Relaxed structures: I4/mmm In(110) on P63/mmc VP(10-10)

12 cells of In(110) on 7 of VP(10-10), with [1-11] along [1-21-3]; the film is strained by +4.6% and −1.8% in the plane and −2.2% along its normal. The learned potential PET-MAD placed the film on the substrate, for up to three pairs of terminations. DFT then relaxed up to 6 Å on each side of the interface, with the rest of the substrate held and the rest of the film rigid, and the same atoms of each slab alone.

The interface (In60P70V70), relaxed in r2SCAN+rVV10:
200
Lattice="3.1373 6.1953 0 -18.8236 6.1953 0 0 0 38.4" pbc="T T F"
P -1.572 1.548 7.399
P -17.258 7.744 7.399
P -14.121 7.744 7.399
P -10.984 7.744 7.399
P -7.846 7.744 7.399
P -4.709 7.744 7.399
P -1.572 7.744 7.399
V -0.005 0.105 8.465
V -6.278 2.99 8.466
V -3.141 2.99 8.466
V -0.004 2.99 8.466
V -15.691 6.3 8.465
V -12.554 6.3 8.465
V -9.416 6.3 8.465
V -6.279 6.3 8.465
V -3.142 6.3 8.465
V -0.005 6.3 8.465
V -15.69 9.186 8.466
V -12.553 9.186 8.466
V -9.415 9.186 8.466
V -6.278 9.186 8.466
P -14.12 4.646 9.147
P -10.982 4.646 9.147
P -7.845 4.646 9.147
P -4.708 4.646 9.147
P -1.571 4.646 9.147
P 1.567 4.646 9.147
P -14.12 10.842 9.147
P -3.137 1.548 10.23
P 0 1.548 10.23
P -15.686 7.743 10.23
P -12.549 7.743 10.23
P -9.412 7.743 10.23
P -6.274 7.743 10.23
P -3.137 7.743 10.23
V -7.845 3.119 11.063
V -4.707 3.119 11.063
V -1.57 3.119 11.063
V 1.567 3.119 11.063
V -17.257 6.171 11.062
V -14.12 6.171 11.062
V -10.982 6.171 11.062
V -7.845 6.171 11.062
V -4.708 6.171 11.062
V -1.571 6.171 11.062
V 1.567 6.171 11.062
V -14.119 9.315 11.063
V -10.982 9.315 11.063
V -7.845 9.315 11.063
P -12.55 4.646 11.965
P -9.413 4.646 11.965
P -6.275 4.646 11.965
P -3.138 4.646 11.965
P -0.001 4.647 11.965
P -15.687 10.842 11.965
P -12.55 10.842 11.965
P -4.706 1.549 12.858
P -1.569 1.549 12.858
P -17.255 7.744 12.858
P -14.118 7.744 12.858
P -10.98 7.744 12.858
P -7.843 7.744 12.858
P -4.706 7.744 12.858
V 0 0 13.764
V -9.412 3.098 13.764
V -6.275 3.098 13.764
V -3.137 3.098 13.764
V 0 3.098 13.764
V -15.686 6.195 13.764
V -12.549 6.195 13.764
V -9.412 6.195 13.764
V -6.275 6.195 13.764
V -3.137 6.195 13.764
V 0 6.195 13.764
V -15.686 9.293 13.764
V -12.549 9.293 13.764
V -9.412 9.293 13.764
P -14.118 4.646 14.669
P -10.98 4.646 14.669
P -7.843 4.646 14.669
P -4.706 4.646 14.669
P -1.569 4.646 14.669
P 1.569 4.647 14.669
P -14.118 10.842 14.669
P -3.13 1.551 15.568
P 0.006 1.555 15.569
P -15.685 7.744 15.56
P -12.55 7.737 15.569
P -9.414 7.741 15.569
P -6.274 7.743 15.573
P -3.133 7.745 15.572
V -7.847 3.083 16.483
V -4.698 3.088 16.483
V -1.567 3.092 16.483
V -17.25 6.206 16.477
V -14.119 6.199 16.475
V -10.975 6.199 16.483
V -7.844 6.204 16.485
V -4.696 6.209 16.483
V -1.558 6.208 16.48
V 1.58 6.212 16.473
V -17.25 9.288 16.476
V -14.118 9.282 16.476
V -10.986 9.274 16.472
V -7.846 9.281 16.479
P -12.556 4.644 17.343
P -6.271 4.644 17.328
P 0.013 4.649 17.346
P -9.411 4.635 17.371
P -3.13 4.657 17.365
P -15.681 10.85 17.354
P -12.549 10.832 17.354
P -4.704 1.554 18.315
P -1.53 1.561 18.332
P -17.245 7.748 18.283
P -14.122 7.738 18.278
P -11.01 7.728 18.334
P -7.833 7.739 18.317
P -4.7 7.743 18.343
V -6.262 3.148 19.096
V -3.101 3.127 19.089
V -6.27 6.14 19.09
V -15.678 6.157 19.099
V -9.429 6.165 19.092
V -3.154 6.165 19.143
V 0.009 6.179 19.086
V -15.689 9.329 19.099
V -12.555 9.323 19.11
V -9.415 9.31 19.078
V -15.675 12.357 19.111
V -9.381 3.123 19.155
V 0.037 3.156 19.154
V -12.581 6.136 19.15
P -10.987 4.598 20.048
P -4.705 4.62 20.056
P -7.817 4.666 20.066
P -1.555 4.693 20.057
P 1.563 4.7 20.08
P -14.113 10.838 20.073
P -10.969 10.784 20.081
In -14.077 7.691 21.186
In -17.32 7.77 21.209
In -2.948 1.096 21.659
In -5.945 2.107 21.731
In -6.664 7.182 21.695
In -9.585 8.302 21.676
In -11.587 6.06 22.103
In -0.887 3.34 22.152
In -12.496 10.286 22.223
In -15.762 11.346 22.221
In -8.919 3.85 22.29
In -3.925 5.522 22.36
In -6.345 4.471 24.045
In -8.782 6.4 24.032
In -14.823 8.924 23.993
In -3.593 3.022 24.111
In -13.664 5.328 24.144
In -1.505 6.15 24.075
In -16.704 6.477 24.069
In -8.111 9.549 24.133
In -0.937 1.17 24.214
In 1.009 4.253 24.245
In -11.677 8.147 24.242
In -4.842 7.767 24.335
In -5.696 2.378 26.566
In -8.572 3.927 26.566
In -1.251 3.927 26.566
In -11.447 5.476 26.566
In -4.127 5.476 26.566
In -14.323 7.025 26.566
In -7.003 7.025 26.566
In 0.317 7.025 26.566
In -17.199 8.573 26.566
In -9.879 8.573 26.566
In -12.755 10.122 26.566
In -15.631 11.671 26.566
In -0.597 1.599 28.85
In -3.473 3.147 28.85
In -13.669 4.696 28.85
In -6.348 4.696 28.85
In 0.972 4.696 28.85
In -16.545 6.245 28.85
In -9.224 6.245 28.85
In -1.904 6.245 28.85
In -12.1 7.794 28.85
In -4.78 7.794 28.85
In -14.976 9.343 28.85
In -7.656 9.343 28.85
In -5.695 2.377 31.134
In -8.57 3.926 31.134
In -1.25 3.926 31.134
In -11.446 5.475 31.134
In -4.126 5.475 31.134
In -14.322 7.023 31.134
In -7.002 7.023 31.134
In 0.319 7.023 31.134
In -17.198 8.572 31.134
In -9.878 8.572 31.134
In -12.754 10.121 31.134
In -15.629 11.67 31.134

The strained slab of I4/mmm In(110) alone (In60), relaxed in r2SCAN+rVV10:
60
Lattice="3.1373 6.1953 0 -18.8236 6.1953 0 0 0 22.4" pbc="T T F"
In -5.702 2.352 6.5
In -8.582 3.884 6.5
In -1.269 3.885 6.501
In -11.454 5.442 6.501
In -4.136 5.449 6.498
In -14.324 7.006 6.504
In -7.006 7.004 6.5
In 0.315 7.015 6.502
In -17.207 8.549 6.502
In -9.889 8.536 6.502
In -12.771 10.078 6.502
In -15.64 11.649 6.502
In -0.593 1.578 8.796
In -3.479 3.126 8.795
In -13.674 4.667 8.778
In -6.351 4.675 8.779
In 0.965 4.68 8.777
In -16.542 6.22 8.778
In -9.222 6.215 8.78
In -1.905 6.218 8.776
In -12.1 7.763 8.794
In -4.777 7.769 8.792
In -14.982 9.323 8.793
In -7.659 9.318 8.79
In -5.658 2.351 11.21
In -8.534 3.9 11.21
In -1.214 3.9 11.21
In -11.41 5.449 11.21
In -4.09 5.449 11.21
In -14.286 6.998 11.21
In -6.965 6.998 11.21
In 0.355 6.998 11.21
In -17.162 8.546 11.21
In -9.841 8.546 11.21
In -12.717 10.095 11.21
In -15.593 11.644 11.21
In -0.559 1.571 13.494
In -3.435 3.12 13.494
In -13.631 4.669 13.494
In -6.311 4.669 13.494
In 1.01 4.669 13.494
In -16.507 6.218 13.494
In -9.187 6.218 13.494
In -1.866 6.218 13.494
In -12.062 7.767 13.494
In -4.742 7.767 13.494
In -14.938 9.316 13.494
In -7.618 9.316 13.494
In -5.657 2.35 15.778
In -8.533 3.899 15.778
In -1.212 3.899 15.778
In -11.409 5.448 15.778
In -4.088 5.448 15.778
In -14.284 6.996 15.778
In -6.964 6.996 15.778
In 0.356 6.996 15.778
In -17.16 8.545 15.778
In -9.84 8.545 15.778
In -12.716 10.094 15.778
In -15.592 11.643 15.778
